Relaxed surfaces of PNi8 (Cmmm)

Miller indices refer to the conventional cell with roughly a = 3.5 Å, b = 15.3 Å, c = 3.5 Å. A slab's termination, or an adsorbate's site, needn't be the most stable one. Unless it was free, the lattice is the bulk crystal's, which may come from another functional.

A (010) slab (16 Ni and 2 P atoms, net moment 7.6 μB), relaxed in RPBE:
18
Lattice="5.0991 0 0 0.0021 5.0991 0 0 0 21.9854" pbc="T T F"
P 0.005 5.096 7.196
Ni 1.3 1.301 8.377
Ni 3.8 1.3 8.378
Ni 1.304 3.796 8.38
Ni 3.8 3.8 8.377
Ni 2.552 0.002 10.113
Ni 5.096 0.003 10.126
Ni 5.099 2.547 10.113
Ni 2.555 2.545 10.15
Ni 1.272 3.829 11.835
Ni 1.273 1.273 11.872
Ni 3.828 1.272 11.859
Ni 3.828 3.827 11.872
Ni 0.027 2.574 13.608
Ni 2.523 2.577 13.605
Ni 0.027 5.074 13.608
Ni 2.527 5.073 13.608
P 3.822 1.278 14.79

A (010) slab with N added as an adsorbate (1 N, 16 Ni and 2 P atoms, net moment 6.4 μB), relaxed in RPBE with the first 9 atoms held:
19
Lattice="5.0991 0 0 0.0021 5.0991 0 0 0 21.9854" pbc="T T F"
P 0.005 5.096 5.946
Ni 1.3 1.301 7.127
Ni 3.8 1.3 7.128
Ni 1.304 3.796 7.13
Ni 3.8 3.8 7.127
Ni 2.552 0.002 8.863
Ni 5.096 0.003 8.876
Ni 2.555 2.545 8.9
Ni 5.099 2.547 8.863
Ni 1.272 1.271 10.585
Ni 3.825 1.274 10.623
Ni 3.83 3.828 10.585
Ni 1.28 3.821 10.653
Ni 5.081 0.02 12.447
Ni 2.57 2.526 12.449
Ni 2.571 0.016 12.452
Ni 5.081 2.53 12.451
N 1.276 3.825 12.606
P 3.827 1.272 13.752

A (010) slab with O added as an adsorbate (16 Ni, 1 O and 2 P atoms, net moment 8.3 μB), relaxed in RPBE with the first 9 atoms held:
19
Lattice="5.0991 0 0 0.0021 5.0991 0 0 0 21.9854" pbc="T T F"
P 0.005 5.096 5.946
Ni 1.3 1.301 7.127
Ni 3.8 1.3 7.128
Ni 1.304 3.796 7.13
Ni 3.8 3.8 7.127
Ni 2.552 0.002 8.863
Ni 5.096 0.003 8.876
Ni 2.555 2.545 8.9
Ni 5.099 2.547 8.863
Ni 1.274 1.271 10.62
Ni 3.828 1.272 10.595
Ni 1.274 3.827 10.625
Ni 3.829 3.826 10.62
Ni 2.555 0 12.349
Ni 0.001 2.545 12.349
Ni 2.552 2.548 12.347
Ni 0.004 5.097 12.349
P 3.825 1.275 13.667
O 3.81 1.291 15.166

A (010) slab with O added as an adsorbate (16 Ni, 1 O and 2 P atoms, net moment 7.3 μB), relaxed in RPBE with the first 9 atoms held:
19
Lattice="5.0991 0 0 0.0021 5.0991 0 0 0 21.9854" pbc="T T F"
P 0.005 5.096 5.946
Ni 1.3 1.301 7.127
Ni 3.8 1.3 7.128
Ni 1.304 3.796 7.13
Ni 3.8 3.8 7.127
Ni 2.552 0.002 8.863
Ni 5.096 0.003 8.876
Ni 2.555 2.545 8.9
Ni 5.099 2.547 8.863
Ni 1.273 3.828 10.514
Ni 1.273 1.272 10.604
Ni 3.828 3.827 10.604
Ni 3.825 1.274 10.703
Ni 0.036 2.584 12.435
Ni 2.517 2.583 12.424
Ni 0.034 5.067 12.427
Ni 2.517 5.065 12.435
O 1.277 3.823 13.268
P 3.822 1.278 13.558
